Relaxed surfaces of RbTiO3 (C2/m)

Miller indices refer to the conventional cell with roughly a = 11.5 Å, b = 3.8 Å, c = 7.4 Å, beta = 99.8°. A slab's termination, or an adsorbate's site, needn't be the most stable one. Unless it was free, the lattice is the bulk crystal's, which may come from another functional.

A (001) slab (12 O, 4 Rb and 4 Ti atoms), relaxed in r2SCAN:
20
Lattice="3.7887 0 0 -1.8944 5.8344 0 0 0 28.4084" pbc="T T F"
Rb 1.894 0.08 8.049
O 0 3.004 8.183
O 0 0.776 9.849
Ti 0 2.742 9.849
O 1.894 2.871 10.428
O 0 4.529 10.766
O 0 0.756 11.308
Ti 1.894 4.641 11.343
O 1.894 4.383 13.029
Rb 1.894 1.483 13.226
Rb 0 4.351 15.182
O 0 1.451 15.38
Ti 0 1.194 17.066
O 1.894 5.078 17.1
O 1.894 1.306 17.642
O 0 2.963 17.98
Ti 1.894 3.092 18.56
O 1.894 5.058 18.56
O 1.894 2.83 20.226
Rb 0 5.755 20.36

A (20-1) slab (36 O, 12 Rb and 12 Ti atoms), relaxed in r2SCAN with the first 24 atoms held:
60
Lattice="7.5774 0 0 1.8944 8.416 0 0 0 30.9211" pbc="T T F"
Rb 3.789 3.065 12.6
Rb 7.577 3.065 12.6
O 1.894 5.081 12.957
O 5.683 5.081 12.957
O 1.894 6.33 13.712
O 5.683 6.33 13.712
Rb 3.789 8.346 14.069
Rb 7.577 8.346 14.069
O 3.789 1.765 15.195
O 7.577 1.765 15.195
O 3.789 4.785 15.231
O 7.577 4.785 15.231
Ti 1.894 5.338 15.392
Ti 5.683 5.338 15.392
Ti 3.789 3.078 16.284
Ti 7.577 3.078 16.284
O 1.894 3.631 16.445
O 5.683 3.631 16.445
O 1.894 6.651 16.481
O 5.683 6.651 16.481
Rb 1.894 0.07 17.607
Rb 5.683 0.07 17.607
O 3.789 2.086 17.964
O 7.577 2.086 17.964
O 5.667 0.001 7.52
O 5.679 0.714 8.571
O 1.9 0.98 8.859
Rb 3.755 2.988 9.023
Rb 7.614 2.978 8.974
O 1.866 4.618 10.248
O 1.857 7.742 10.188
O 5.72 7.73 10.177
O 5.712 4.597 10.259
Ti 3.792 8.409 10.301
Ti 7.575 8.197 10.48
Ti 1.928 6.011 11.216
Ti 5.651 6.002 11.211
O 3.79 6.502 11.344
O 5.674 1.176 11.464
O 7.576 6.573 11.496
O 1.903 1.171 11.59
O 3.82 3.302 18.762
O 7.548 3.299 18.765
Rb 5.696 5.396 19.037
Rb 1.88 5.343 19.082
O 1.897 1.791 20.075
O 3.799 7.188 20.317
O 7.566 7.232 20.267
O 5.686 1.909 20.48
Ti 3.833 2.428 20.494
Ti 7.542 2.411 20.489
Ti 1.9 0.285 21.136
O 3.725 3.839 21.424
O 7.671 3.814 21.431
Ti 5.674 0.033 21.521
O 3.673 0.715 21.633
O 7.697 0.695 21.626
Rb 5.777 5.534 22.47
Rb 1.862 5.634 22.522
O 7.562 7.557 22.999

A (20-1) slab (36 O, 12 Rb and 12 Ti atoms), relaxed in r2SCAN with the first 24 atoms held:
60
Lattice="7.5774 0 0 1.8944 8.416 0 0 0 30.9211" pbc="T T F"
Rb 3.789 3.065 12.6
Rb 7.577 3.065 12.6
O 1.894 5.081 12.957
O 5.683 5.081 12.957
O 1.894 6.33 13.712
O 5.683 6.33 13.712
Rb 3.789 8.346 14.069
Rb 7.577 8.346 14.069
O 3.789 1.765 15.195
O 7.577 1.765 15.195
O 3.789 4.785 15.231
O 7.577 4.785 15.231
Ti 1.894 5.338 15.392
Ti 5.683 5.338 15.392
Ti 3.789 3.078 16.284
Ti 7.577 3.078 16.284
O 1.894 3.631 16.445
O 5.683 3.631 16.445
O 1.894 6.651 16.481
O 5.683 6.651 16.481
Rb 1.894 0.07 17.607
Rb 5.683 0.07 17.607
O 3.789 2.086 17.964
O 7.577 2.086 17.964
O 5.699 0.08 7.509
O 5.676 0.759 8.586
O 1.9 0.99 8.866
Rb 3.749 3.004 9.002
Rb 7.614 2.986 8.959
O 1.863 4.623 10.245
O 1.856 7.741 10.186
O 5.721 7.728 10.175
O 5.712 4.6 10.257
Ti 3.791 8.41 10.302
Ti 7.574 8.203 10.479
Ti 1.927 6.016 11.212
Ti 5.651 6.005 11.207
O 3.79 6.504 11.343
O 5.674 1.169 11.479
O 7.576 6.577 11.495
O 1.902 1.168 11.595
O 3.82 3.296 18.768
O 7.548 3.294 18.77
Rb 5.696 5.394 19.034
Rb 1.88 5.341 19.081
O 1.897 1.784 20.08
O 3.799 7.183 20.321
O 7.566 7.226 20.271
O 5.686 1.903 20.483
Ti 3.833 2.422 20.499
Ti 7.541 2.405 20.495
Ti 1.9 0.279 21.14
O 3.725 3.832 21.43
O 7.67 3.807 21.436
Ti 5.675 0.028 21.524
O 3.673 0.709 21.636
O 7.695 0.689 21.63
Rb 5.775 5.53 22.469
Rb 1.861 5.629 22.526
O 7.561 7.552 23.002
